Relaxed surfaces of SmHf2N3 (I4/mmm)

Miller indices refer to the conventional cell with roughly a = 3.3 Å, c = 14.2 Å. A slab's termination, or an adsorbate's site, needn't be the most stable one. Unless it was free, the lattice is the bulk crystal's, which may come from another functional.

A (110) slab (8 Hf, 12 N and 4 Sm atoms), relaxed in r2SCAN:
24
Lattice="4.7209 0 0 -2.3605 6.9766 0 0 0 22.5414" pbc="T T F"
Sm 0 0 7.538
N 2.36 0 7.664
N 0 2.462 7.88
N 2.36 4.514 7.88
Hf 2.36 2.372 8.01
Hf 0 4.604 8.01
N 0 0 9.907
Sm 2.36 0 10.119
N 2.36 2.465 10.078
N 0 4.512 10.078
Hf 0 2.232 10.173
Hf 2.36 4.745 10.173
Sm 0 0 12.423
Hf 2.36 2.232 12.368
Hf 0 4.745 12.368
N 0 2.465 12.463
N 2.36 4.512 12.463
N 2.36 0 12.635
Hf 0 2.372 14.531
Hf 2.36 4.604 14.531
N 2.36 2.462 14.661
N 0 4.514 14.661
N 0 0 14.878
Sm 2.36 0 15.003

A (110) slab with H added as an adsorbate (1 H, 16 Hf, 24 N and 8 Sm atoms), relaxed in r2SCAN with the first 24 atoms held:
49
Lattice="2.3605 6.9766 0 -9.4418 0 0 0 0 22.5414" pbc="T T F"
Sm -4.721 0 6.288
Sm 0 0 6.288
N -7.081 0 6.414
N -2.36 0 6.414
N -4.721 2.462 6.63
N 0 2.462 6.63
N -7.081 4.514 6.63
N -2.36 4.514 6.63
Hf -7.081 2.372 6.76
Hf -2.36 2.372 6.76
Hf -4.721 4.604 6.76
Hf 0 4.604 6.76
N -4.721 0 8.657
N 0 0 8.657
N -7.081 2.465 8.828
N -2.36 2.465 8.828
N -4.721 4.512 8.828
N 0 4.512 8.828
Sm -7.081 0 8.869
Sm -2.36 0 8.869
Hf -4.721 2.232 8.923
Hf 0 2.232 8.923
Hf -7.081 4.745 8.923
Hf -2.36 4.745 8.923
Hf -7.118 2.247 11.124
Hf -2.325 2.251 11.125
Hf -4.714 4.732 11.11
Hf -0.006 4.7 11.117
Sm -4.718 0.002 11.175
Sm -0.002 0.008 11.183
N -4.721 2.458 11.212
N 0 2.464 11.203
N -7.079 4.515 11.21
N -2.361 4.52 11.217
N -2.359 0.007 11.39
N -4.722 6.974 11.388
Hf -4.721 2.362 13.274
Hf -7.056 4.61 13.282
Hf -2.38 4.605 13.286
N -7.072 2.443 13.392
N -2.376 2.471 13.39
N -4.718 4.513 13.405
N -0.013 4.533 13.386
Hf 0.002 2.435 13.466
N -4.722 0.025 13.632
N -7.079 6.766 13.58
Sm -7.099 0.007 13.784
Sm -2.34 0.003 13.776
H -0.016 2.171 15.381

A (110) slab with N added as an adsorbate (16 Hf, 25 N and 8 Sm atoms), relaxed in r2SCAN with the first 24 atoms held:
49
Lattice="2.3605 6.9766 0 -9.4418 0 0 0 0 22.5414" pbc="T T F"
Sm -4.721 0 6.288
Sm 0 0 6.288
N -7.081 0 6.414
N -2.36 0 6.414
N -4.721 2.462 6.63
N 0 2.462 6.63
N -7.081 4.514 6.63
N -2.36 4.514 6.63
Hf -7.081 2.372 6.76
Hf -2.36 2.372 6.76
Hf -4.721 4.604 6.76
Hf 0 4.604 6.76
N -4.721 0 8.657
N 0 0 8.657
N -7.081 2.465 8.828
N -2.36 2.465 8.828
N -4.721 4.512 8.828
N 0 4.512 8.828
Sm -7.081 0 8.869
Sm -2.36 0 8.869
Hf -4.721 2.232 8.923
Hf 0 2.232 8.923
Hf -7.081 4.745 8.923
Hf -2.36 4.745 8.923
Hf -7.067 2.242 11.096
Hf -2.372 2.258 11.092
Hf -4.709 4.719 11.092
Hf -0.015 4.735 11.096
Sm -4.721 0.001 11.154
Sm 0 0 11.236
N -4.706 2.454 11.193
N -0.006 2.482 11.214
N -7.075 4.495 11.214
N -2.375 4.523 11.192
N -2.348 0.007 11.419
N -4.733 6.971 11.418
Hf -4.666 2.315 13.261
Hf -0.152 2.523 13.31
Hf -6.927 4.455 13.309
Hf -2.415 4.662 13.26
N -6.91 2.386 13.378
N -2.391 2.509 13.377
N -4.69 4.469 13.377
N -0.173 4.593 13.377
N -4.721 0.003 13.66
Sm -7.107 0.02 13.764
Sm 0.027 6.958 13.764
N -0.014 0.674 14.019
N -7.067 6.304 14.02

A (110) slab (16 Hf, 24 N and 8 Sm atoms), relaxed in r2SCAN with the first 24 atoms held:
48
Lattice="2.3605 6.9766 0 -9.4418 0 0 0 0 22.5414" pbc="T T F"
Sm -4.721 0 6.288
Sm 0 0 6.288
N -7.081 0 6.414
N -2.36 0 6.414
N -4.721 2.462 6.63
N 0 2.462 6.63
N -7.081 4.514 6.63
N -2.36 4.514 6.63
Hf -7.081 2.372 6.76
Hf -2.36 2.372 6.76
Hf -4.721 4.604 6.76
Hf 0 4.604 6.76
N -4.721 0 8.657
N 0 0 8.657
N -7.081 2.465 8.828
N -2.36 2.465 8.828
N -4.721 4.512 8.828
N 0 4.512 8.828
Sm -7.081 0 8.869
Sm -2.36 0 8.869
Hf -4.721 2.232 8.923
Hf 0 2.232 8.923
Hf -7.081 4.745 8.923
Hf -2.36 4.745 8.923
Hf -7.081 2.239 11.11
Hf -2.362 2.24 11.111
Hf -4.722 4.74 11.111
Hf 0.001 4.739 11.111
Sm -4.722 0.001 11.165
Sm -0.001 0.001 11.166
N -4.721 2.463 11.215
N 0 2.462 11.213
N -7.081 4.516 11.214
N -2.36 4.517 11.213
N -7.082 0.002 11.383
N -2.361 0.002 11.383
Hf -4.719 2.38 13.281
Hf -0.001 2.371 13.281
Hf -7.084 4.602 13.28
Hf -2.358 4.609 13.281
N -7.08 2.465 13.411
N -2.364 2.464 13.411
N -4.721 4.517 13.411
N 0.002 4.518 13.412
N 0 0.026 13.629
N -2.359 6.962 13.626
Sm -7.081 0.003 13.745
Sm -2.36 0.003 13.748
